Relaxed surfaces of Si5C6 (R-3c)

Miller indices refer to the conventional cell with roughly a = 8.3 Å, c = 11.2 Å. A slab's termination, or an adsorbate's site, needn't be the most stable one. Unless it was free, the lattice is the bulk crystal's, which may come from another functional.

A (01-11) slab (72 C and 60 Si atoms), relaxed in r2SCAN:
132
Lattice="8.3534 0 0 -4.1767 13.3742 0 0 0 25.5644" pbc="T T F"
C 1.283 8.256 6.679
C 1.209 7.005 6.76
C -1.797 13.281 7.013
Si 3.947 0.7 7.23
Si 1.029 1.061 7.286
Si 5.388 5.361 7.282
Si 0.046 5.547 7.299
C 0.348 11.378 7.398
C -1.591 6.437 7.726
Si 1.213 9.799 7.734
C 0.908 12.629 7.659
Si -1.454 11.668 7.888
C 2.905 4.269 7.983
C -2.709 10.403 7.999
C 3.619 5.553 8.086
Si 4.094 11.251 8.077
Si 7.231 2.494 8.309
Si 4.102 2.873 8.307
Si 2.632 7.117 8.32
C 5.79 3.763 8.354
C 3.673 8.546 8.498
C 2.911 9.825 8.57
C -1.611 7.498 8.748
Si 5.44 8.833 8.938
C 1.25 1.542 9.01
Si -0.024 8.501 9.186
C 0.441 2.794 9.343
Si 1.578 4.243 9.285
C 0.463 5.7 9.257
Si 1.312 13.009 9.395
Si 4.162 13.37 9.399
C 6.734 1.011 9.488
C 1.185 7.027 9.575
C 5.835 4.464 9.811
C -1.209 11.936 9.865
Si -1.286 5.866 9.986
Si 4.181 5.514 10.051
C -0.448 13.238 10.239
Si 2.596 1.337 10.321
C 3.74 2.782 10.255
Si 2.9 10.147 10.424
Si -0.049 10.521 10.461
C 2.993 4.119 10.616
C 1.636 11.504 10.558
C 6.7 1.621 10.944
C 5.434 9.027 10.876
Si 5.466 2.993 11.061
Si -0.023 2.636 11.164
C 4.637 10.353 11.238
Si -2.571 11.814 11.241
C -3.735 13.264 11.274
Si 1.278 7.283 11.42
Si 4.207 7.643 11.397
C 2.546 8.633 11.559
C 1.197 1.215 11.657
C -1.231 6.151 11.879
C 1.633 12.131 12.003
Si 7.055 0.124 12.095
Si -0.007 13.125 12.128
C -0.449 7.481 12.267
Si -1.594 8.939 12.28
C -0.45 10.402 12.314
Si 2.901 4.401 12.43
Si -0.023 4.761 12.445
C 1.63 5.752 12.555
C -1.229 11.729 12.661
C 5.406 3.28 12.903
C 2.546 9.257 13.01
Si 4.2 10.248 13.12
Si 1.275 10.608 13.134
C 4.626 4.607 13.25
Si 5.77 6.07 13.284
C 4.625 7.528 13.297
Si 4.183 1.885 13.436
Si 1.298 1.511 13.469
C 2.544 2.878 13.561
C 5.408 8.858 13.685
C 7.156 0.42 13.908
C 1.63 6.377 14.005
Si 2.898 7.726 14.144
Si -0.03 7.366 14.167
C -0.442 1.745 14.29
Si 6.748 3.195 14.323
C -0.46 4.656 14.326
Si 4.2 12.373 14.4
Si -1.289 12.016 14.503
C 1.653 0.014 14.62
C -1.257 5.982 14.689
C 1.184 10.89 14.949
C 2.541 3.505 15.007
Si 4.225 4.489 15.104
Si 1.276 4.863 15.141
Si 5.757 0.298 15.243
C 4.625 1.771 15.325
C 0.437 12.227 15.31
Si -0.004 9.495 15.513
Si 5.463 9.143 15.578
C 5.386 3.073 15.7
C -1.658 10.545 15.753
C 2.991 7.982 15.99
C 1.619 0.624 16.076
Si 0.015 1.639 16.165
Si 2.865 2 16.169
C 3.735 12.215 16.221
C 3.714 9.31 16.307
Si 2.599 10.766 16.279
Si 4.201 6.509 16.379
C 7.103 0.093 16.554
Si -1.263 6.176 16.626
C 5.788 7.511 16.817
C 1.266 5.184 16.995
C 0.504 6.463 17.066
Si 1.545 7.892 17.245
C -1.613 11.246 17.21
Si 0.075 12.136 17.258
Si -3.054 12.516 17.255
Si 0.083 3.758 17.487
C 0.558 9.456 17.478
C 6.885 4.606 17.565
C 1.272 10.74 17.582
Si 5.631 3.341 17.676
Si 2.964 5.21 17.831
C -2.586 8.572 17.839
C 3.269 2.38 17.906
C 3.829 3.631 18.166
Si 7.325 0.574 18.279
Si 4.407 0.935 18.334
Si 4.131 9.462 18.265
Si -1.212 9.648 18.282
C 5.973 1.728 18.552
C 2.968 8.004 18.805
C 2.894 6.753 18.885
